Relaxed surfaces of TiSi2 (Cmcm)

Miller indices refer to the conventional cell with roughly a = 3.5 Å, b = 13.5 Å, c = 3.6 Å. A slab's termination, or an adsorbate's site, needn't be the most stable one. Unless it was free, the lattice is the bulk crystal's, which may come from another functional.

A (131) slab (16 Si and 8 Ti atoms), relaxed in RPBE:
24
Lattice="5.0685 0 0 -1.2989 7.8234 0 0 0 21.6693" pbc="T T F"
Si 3.12 2.916 7.195
Si 4.451 0.929 7.449
Ti 1.931 0.353 7.522
Si -0.652 5.741 7.466
Si 1.877 5.762 7.464
Ti 0.604 3.363 7.738
Si 0.619 1.544 9.539
Ti 3.144 6.933 9.612
Si 1.889 4.543 9.698
Si -0.639 4.554 9.721
Ti 3.18 2.149 9.805
Si 0.614 7.347 9.89
Si 3.156 0.477 11.779
Si 4.408 3.27 11.949
Ti 0.589 5.674 11.865
Si 1.881 3.281 11.971
Ti 0.625 0.89 12.057
Si 3.151 6.279 12.13
Ti 3.166 4.46 13.931
Ti 1.838 7.471 14.147
Si 1.892 2.062 14.205
Si 4.421 2.082 14.203
Si -0.681 6.894 14.22
Si 0.65 4.908 14.474

A (131) slab with Cl added as an adsorbate (1 Cl, 32 Si and 16 Ti atoms), relaxed in RPBE with the first 24 atoms held:
49
Lattice="3.7696 7.8234 0 -6.3674 7.8234 0 0 0 21.6693" pbc="T T F"
Si -1.948 2.916 5.945
Si -3.247 10.739 5.945
Si -0.617 0.929 6.199
Si -0.652 5.741 6.216
Si -3.191 5.762 6.214
Si 1.877 5.762 6.214
Si -1.916 8.752 6.199
Si -1.951 13.565 6.216
Ti -4.436 8.176 6.272
Ti 0.632 8.176 6.272
Ti 0.604 3.363 6.488
Ti -0.695 11.187 6.488
Si 0.619 1.544 8.289
Si -0.68 9.367 8.289
Si -3.179 4.543 8.448
Si 1.889 4.543 8.448
Ti -1.924 6.933 8.362
Ti 3.144 6.933 8.362
Si -0.639 4.554 8.471
Si -1.938 12.377 8.471
Si -4.455 7.347 8.64
Si 0.614 7.347 8.64
Ti -3.187 9.972 8.555
Ti 1.881 9.972 8.555
Si 1.856 8.298 10.53
Ti -4.461 5.665 10.613
Ti 0.591 5.674 10.605
Si -3.221 8.268 10.569
Si -0.661 3.267 10.694
Si -4.485 11.112 10.679
Si -1.956 11.1 10.657
Si 0.588 11.099 10.711
Ti -5.737 8.718 10.835
Ti -0.686 8.716 10.82
Si -1.927 6.249 10.887
Si -3.215 14.096 10.858
Ti -1.893 4.434 12.679
Ti -3.197 12.287 12.675
Si -0.639 6.845 12.885
Ti 1.859 7.473 12.901
Si 0.615 9.871 12.948
Si -4.481 9.981 12.892
Si -1.912 9.993 12.876
Si -1.955 14.639 12.894
Si -0.641 2.1 12.955
Si 0.662 4.879 13.232
Ti -3.202 7.539 13.156
Si -0.646 12.582 13.176
Cl -3.105 7.714 15.413

A (131) slab with Cl added as an adsorbate (1 Cl, 32 Si and 16 Ti atoms), relaxed in RPBE with the first 24 atoms held:
49
Lattice="3.7696 7.8234 0 -6.3674 7.8234 0 0 0 21.6693" pbc="T T F"
Si -1.948 2.916 5.945
Si -3.247 10.739 5.945
Si -0.617 0.929 6.199
Si -0.652 5.741 6.216
Si -3.191 5.762 6.214
Si 1.877 5.762 6.214
Si -1.916 8.752 6.199
Si -1.951 13.565 6.216
Ti -4.436 8.176 6.272
Ti 0.632 8.176 6.272
Ti 0.604 3.363 6.488
Ti -0.695 11.187 6.488
Si 0.619 1.544 8.289
Si -0.68 9.367 8.289
Si -3.179 4.543 8.448
Si 1.889 4.543 8.448
Ti -1.924 6.933 8.362
Ti 3.144 6.933 8.362
Si -0.639 4.554 8.471
Si -1.938 12.377 8.471
Si -4.455 7.347 8.64
Si 0.614 7.347 8.64
Ti -3.187 9.972 8.555
Ti 1.881 9.972 8.555
Si -3.216 8.302 10.522
Si 1.848 8.286 10.541
Ti -4.479 5.676 10.612
Ti 0.609 5.672 10.625
Si -0.66 3.265 10.696
Si -4.464 11.091 10.687
Si -1.948 11.103 10.707
Si 0.577 11.101 10.704
Ti -5.742 8.733 10.773
Ti -0.682 8.714 10.809
Si -1.926 6.278 10.886
Si -3.22 14.106 10.91
Ti -1.995 4.442 12.686
Ti -3.257 12.292 12.723
Si -0.662 6.803 12.904
Ti -3.207 7.5 12.898
Si 0.571 9.9 12.942
Si -1.935 14.829 12.898
Si -0.656 2.024 12.982
Si 0.517 4.44 12.991
Ti 1.869 7.519 12.976
Si -4.501 9.833 12.953
Si -1.963 9.946 12.952
Si -0.692 12.827 13.262
Cl 2.012 5.78 14.79

A (131) slab with OH added as an adsorbate (1 H, 1 O, 32 Si and 16 Ti atoms), relaxed in RPBE with the first 24 atoms held:
50
Lattice="3.7696 7.8234 0 -6.3674 7.8234 0 0 0 21.6693" pbc="T T F"
Si -1.948 2.916 5.945
Si -3.247 10.739 5.945
Si -0.617 0.929 6.199
Si -0.652 5.741 6.216
Si -3.191 5.762 6.214
Si 1.877 5.762 6.214
Si -1.916 8.752 6.199
Si -1.951 13.565 6.216
Ti -4.436 8.176 6.272
Ti 0.632 8.176 6.272
Ti 0.604 3.363 6.488
Ti -0.695 11.187 6.488
Si 0.619 1.544 8.289
Si -0.68 9.367 8.289
Si -3.179 4.543 8.448
Si 1.889 4.543 8.448
Ti -1.924 6.933 8.362
Ti 3.144 6.933 8.362
Si -0.639 4.554 8.471
Si -1.938 12.377 8.471
Si -4.455 7.347 8.64
Si 0.614 7.347 8.64
Ti -3.187 9.972 8.555
Ti 1.881 9.972 8.555
Si -3.21 8.297 10.526
Ti -4.477 5.674 10.607
Ti 0.61 5.662 10.616
Si 1.85 8.266 10.571
Si -0.655 3.274 10.655
Si -4.479 11.098 10.708
Si -1.959 11.09 10.696
Si 0.585 11.112 10.676
Ti -5.753 8.716 10.812
Ti -0.666 8.717 10.844
Si -1.914 6.272 10.856
Si -3.225 14.07 10.886
Ti -1.899 4.464 12.674
Ti -3.193 12.261 12.677
Si -0.608 2.164 12.875
Si -0.657 6.807 12.887
Ti -3.209 7.476 12.895
Si -4.459 9.865 12.948
Si 0.59 9.992 12.887
Si -1.938 14.68 12.881
Si -1.944 9.923 12.96
Si 0.65 4.746 13.188
Ti 1.87 7.549 13.208
Si -0.637 12.72 13.243
O 1.921 7.695 15.024
H 2.106 8.262 15.782

A (131) slab with OH added as an adsorbate (1 H, 1 O, 32 Si and 16 Ti atoms), relaxed in RPBE with the first 24 atoms held:
50
Lattice="3.7696 7.8234 0 -6.3674 7.8234 0 0 0 21.6693" pbc="T T F"
Si -1.948 2.916 5.945
Si -3.247 10.739 5.945
Si -0.617 0.929 6.199
Si -0.652 5.741 6.216
Si -3.191 5.762 6.214
Si 1.877 5.762 6.214
Si -1.916 8.752 6.199
Si -1.951 13.565 6.216
Ti -4.436 8.176 6.272
Ti 0.632 8.176 6.272
Ti 0.604 3.363 6.488
Ti -0.695 11.187 6.488
Si 0.619 1.544 8.289
Si -0.68 9.367 8.289
Si -3.179 4.543 8.448
Si 1.889 4.543 8.448
Ti -1.924 6.933 8.362
Ti 3.144 6.933 8.362
Si -0.639 4.554 8.471
Si -1.938 12.377 8.471
Si -4.455 7.347 8.64
Si 0.614 7.347 8.64
Ti -3.187 9.972 8.555
Ti 1.881 9.972 8.555
Si 1.845 8.291 10.533
Ti -4.473 5.672 10.63
Ti 0.593 5.672 10.604
Si -3.227 8.287 10.557
Si -1.952 11.121 10.642
Si -0.663 3.264 10.689
Si -4.474 11.109 10.695
Si 0.579 11.098 10.727
Ti -5.752 8.724 10.795
Ti -0.704 8.728 10.845
Si -1.929 6.256 10.86
Si -3.217 14.103 10.879
Ti -1.89 4.451 12.678
Ti -3.16 12.285 12.674
Si -0.625 6.784 12.863
Ti 1.857 7.478 12.913
Si -4.484 9.923 12.857
Si 0.624 9.886 12.942
Si -0.622 2.081 12.957
Ti -3.174 7.54 12.999
Si -1.893 10.007 13.041
Si -1.961 14.727 12.956
Si 0.686 4.813 13.206
Si -0.615 12.778 13.278
O -2.204 8.887 14.461
H -1.353 8.556 14.811
